Relaxed surfaces of AuCu3O4 (P-6m2)

Miller indices refer to the conventional cell with roughly a = 3.0 Å, c = 11.6 Å. A slab's termination, or an adsorbate's site, needn't be the most stable one. Unless it was free, the lattice is the bulk crystal's, which may come from another functional.

A (10-10) slab (4 Au, 12 Cu and 16 O atoms, net moment 11.5 μB), relaxed in r2SCAN with the first 10 atoms held:
32
Lattice="2.9697 0 0 0 11.7313 0 0 0 23.6501" pbc="T T F"
Cu 0 3.047 10.539
Cu 0 8.685 10.539
Au 1.485 0 11.396
O 1.485 2.019 11.396
O 1.485 9.712 11.396
O 0 4.065 12.254
Cu 0 5.866 12.254
O 0 7.666 12.254
Cu 1.485 3.047 13.111
Cu 1.485 8.685 13.111
O 0 4.082 7.216
O 0 7.649 7.216
Cu 0 5.866 7.367
Cu 1.485 3.118 7.942
Cu 1.485 8.613 7.942
Au 0 0 8.746
O 0 2.037 8.694
O 0 9.694 8.694
O 1.485 4.088 9.806
Cu 1.485 5.866 9.783
O 1.485 7.643 9.806
Au 0 0 13.87
O 0 1.995 13.87
O 0 9.736 13.87
Cu 1.485 5.866 14.824
O 1.485 4.044 14.941
O 1.485 7.688 14.941
Cu 0 2.948 15.712
Cu 0 8.783 15.712
Au 1.485 0 16.442
O 1.485 2.003 16.493
O 1.485 9.728 16.493

A (21-30) slab (11 Au, 33 Cu and 44 O atoms, net moment 29.2 μB), relaxed in r2SCAN with the first 34 atoms held:
88
Lattice="7.8571 0 0 0 11.7313 0 0 0 24.5887" pbc="T T F"
Cu 1.684 3.047 10.35
Cu 1.684 8.685 10.35
Au 3.367 0 10.674
O 3.367 2.019 10.674
O 3.367 9.712 10.674
O 5.051 4.065 10.998
Cu 5.051 5.866 10.998
O 5.051 7.666 10.998
Cu 6.735 3.047 11.322
Cu 6.735 8.685 11.322
Au 0.561 0 11.646
O 0.561 2.019 11.646
O 0.561 9.712 11.646
O 2.245 4.065 11.97
Cu 2.245 5.866 11.97
O 2.245 7.666 11.97
Cu 3.929 3.047 12.294
Cu 3.929 8.685 12.294
Au 5.612 0 12.618
O 5.612 2.019 12.618
O 5.612 9.712 12.618
O 7.296 4.065 12.942
Cu 7.296 5.866 12.942
O 7.296 7.666 12.942
Cu 1.122 3.047 13.266
Cu 1.122 8.685 13.266
Au 2.806 0 13.59
O 2.806 2.019 13.59
O 2.806 9.712 13.59
O 4.49 4.065 13.914
Cu 4.49 5.866 13.914
O 4.49 7.666 13.914
Cu 6.173 3.047 14.238
Cu 6.173 8.685 14.238
O 0.563 4.066 7.265
O 0.563 7.665 7.265
Cu 0.519 5.866 7.484
Cu 2.134 3.058 7.55
Cu 2.134 8.674 7.55
O 3.647 2.003 7.728
O 3.647 9.728 7.728
Au 3.57 0 7.836
O 5.707 4.089 8.132
O 5.707 7.643 8.132
Cu 5.832 5.866 8.321
Cu 7.237 3.082 8.376
Cu 7.237 8.649 8.376
O 0.885 2.001 8.729
O 0.885 9.73 8.729
Au 0.888 0 8.751
O 2.842 4.09 9.115
O 2.842 7.641 9.115
Cu 2.825 5.866 9.21
Cu 4.469 3.039 9.296
Cu 4.469 8.692 9.296
Au 6.105 0 9.555
O 6.148 2.036 9.563
O 6.148 9.696 9.563
O 0.05 4.095 10.188
Cu 0.057 5.866 10.223
O 0.05 7.636 10.188
Au 7.799 0 14.372
O 7.808 1.983 14.411
O 7.808 9.748 14.411
O 1.691 4.045 15.014
Cu 1.68 5.866 14.957
O 1.691 7.687 15.014
Cu 3.383 3.05 15.295
Cu 3.383 8.682 15.295
Au 4.971 0 15.528
O 5.004 1.988 15.503
O 5.004 9.743 15.503
Cu 6.922 5.866 15.71
O 6.972 4.074 15.833
O 6.972 7.658 15.833
Cu 0.619 2.987 16.216
Cu 0.619 8.744 16.216
Au 2.127 0 16.415
O 2.175 2.007 16.506
O 2.175 9.724 16.506
Cu 4.355 5.866 16.583
O 4.226 4.093 16.819
O 4.226 7.638 16.819
Cu 5.72 3.025 17.041
Cu 5.72 8.706 17.041
Au 7.297 0 17.235
O 7.29 2.023 17.366
O 7.29 9.709 17.366

A (20-21) slab (8 Au, 24 Cu and 32 O atoms, net moment 24.2 μB), relaxed in r2SCAN with the first 25 atoms held:
64
Lattice="2.9697 0 0 1.4849 23.6031 0 0 0 24.6493" pbc="T T F"
Cu 2.97 2.468 10.408
O 2.97 20.942 10.708
O 1.485 15.235 10.945
Au 2.97 22.949 10.928
Cu 2.97 8.072 11.022
O 1.485 1.353 11.148
Cu 1.485 17.025 11.141
O 1.485 18.815 11.337
Cu 2.97 14.129 11.686
O 1.485 9 11.986
O 2.97 3.294 12.223
Au 1.485 11.008 12.206
Cu 2.97 19.734 12.3
Cu 2.97 5.083 12.419
O 1.485 13.015 12.426
O 2.97 6.873 12.615
Cu 1.485 2.188 12.964
O 1.485 20.662 13.264
O 2.97 14.955 13.501
Au 1.485 22.669 13.484
Cu 1.485 7.792 13.579
O 2.97 1.073 13.705
Cu 2.97 16.745 13.698
O 2.97 18.535 13.894
Cu 1.485 13.849 14.243
O 2.97 3.871 7.21
Cu 2.97 5.626 7.549
O 2.97 7.413 7.594
Cu 1.485 2.837 7.829
O 1.485 21.327 8.243
Cu 1.485 8.283 8.427
O 2.97 15.468 8.426
Au 1.485 23.257 8.407
O 2.97 1.688 8.463
Cu 2.97 17.218 8.826
O 2.97 18.979 8.914
Cu 1.485 14.446 9.066
O 2.97 9.265 9.298
Au 2.97 11.279 9.568
O 2.97 13.298 9.731
Cu 1.485 20.018 9.676
O 1.485 3.587 9.794
Cu 1.485 5.355 9.962
O 1.485 7.117 10.179
O 2.97 8.727 14.461
Au 2.97 10.707 14.663
O 1.485 2.958 14.923
O 2.97 12.689 14.865
Cu 1.485 19.477 14.853
Cu 1.485 4.77 14.966
O 1.485 6.561 15.261
Cu 2.97 1.786 15.585
O 2.97 20.326 15.896
Au 2.97 22.381 16.083
Cu 2.97 7.496 16.183
O 1.485 14.442 16.235
O 1.485 0.772 16.29
Cu 2.97 13.266 16.844
Cu 1.485 16.148 16.756
Cu 2.97 18.755 16.984
O 1.485 8.298 17.094
Au 1.485 10.284 17.254
O 1.485 12.258 17.524
O 1.485 17.762 17.513

A (10-11) slab (10 Au, 30 Cu and 40 O atoms, net moment 30.6 μB), relaxed in r2SCAN with the first 24 atoms held:
80
Lattice="5.9394 0 0 1.4849 12.0099 0 0 0 26.7809" pbc="T T F"
Au 2.97 10.725 11.112
Au 5.939 10.725 11.112
O 1.485 0.687 11.544
O 4.455 0.687 11.544
Cu 2.97 7.382 12.134
Cu 5.939 7.382 12.134
O 2.97 2.502 12.82
O 5.939 2.502 12.82
Cu 2.97 4.261 13.205
Cu 5.939 4.261 13.205
O 1.485 8.202 13.192
O 4.455 8.202 13.192
Cu 1.485 1.324 13.439
Cu 4.455 1.324 13.439
O 2.97 6.02 13.591
O 5.939 6.02 13.591
Au 1.485 10.174 13.624
Au 4.455 10.174 13.624
O 2.97 0.137 14.057
O 5.939 0.137 14.057
Cu 1.485 6.831 14.647
Cu 4.455 6.831 14.647
O 1.485 1.951 15.332
O 4.455 1.951 15.332
Cu 5.939 9.047 7.734
O 2.916 3.553 7.818
O 5.991 3.612 7.848
O 1.7 9.376 8.16
O 4.238 9.364 8.16
Cu 1.481 2.476 8.345
Cu 6.023 5.359 8.287
Cu 4.459 2.54 8.382
Cu 2.896 5.215 8.478
O 5.95 7.165 8.53
Au 1.546 11.336 8.559
Au 4.389 11.325 8.562
O 2.963 6.962 8.698
O 2.936 1.319 8.894
O 5.967 1.331 8.892
Cu 1.539 7.925 9.598
Cu 4.402 7.91 9.594
O 4.453 3.053 10.401
O 1.484 3.067 10.46
O 5.939 8.76 10.638
O 2.973 8.745 10.695
Cu 1.487 4.811 10.805
Cu 4.45 4.805 10.763
Cu 2.963 1.882 10.927
Cu 5.945 1.884 10.927
O 1.474 6.582 11.104
O 4.466 6.571 11.101
Cu 1.485 3.716 15.742
Cu 4.453 3.714 15.743
O 2.964 7.649 15.693
O 5.945 7.637 15.692
Cu 2.976 0.747 15.943
Cu 5.933 0.75 15.943
Au 5.947 9.616 16.031
O 1.485 5.481 16.142
O 4.454 5.486 16.102
Au 2.961 9.625 16.074
O 5.942 11.564 16.41
O 2.968 11.585 16.473
Cu 3.012 6.327 17.196
Cu 5.898 6.319 17.197
O 3.021 1.29 17.936
O 5.888 1.288 17.94
Cu 3.093 3.097 18.09
Cu 5.818 3.095 18.094
O 4.456 7.225 18.168
O 1.485 7.147 18.267
Cu 1.484 0.111 18.503
Cu 4.454 0.143 18.526
O 3.063 4.825 18.531
O 5.85 4.823 18.535
Au 4.485 9.168 18.528
Au 1.455 9.133 18.628
O 1.444 11.084 19.109
O 4.499 11.088 19.107
Cu 1.488 5.322 19.22
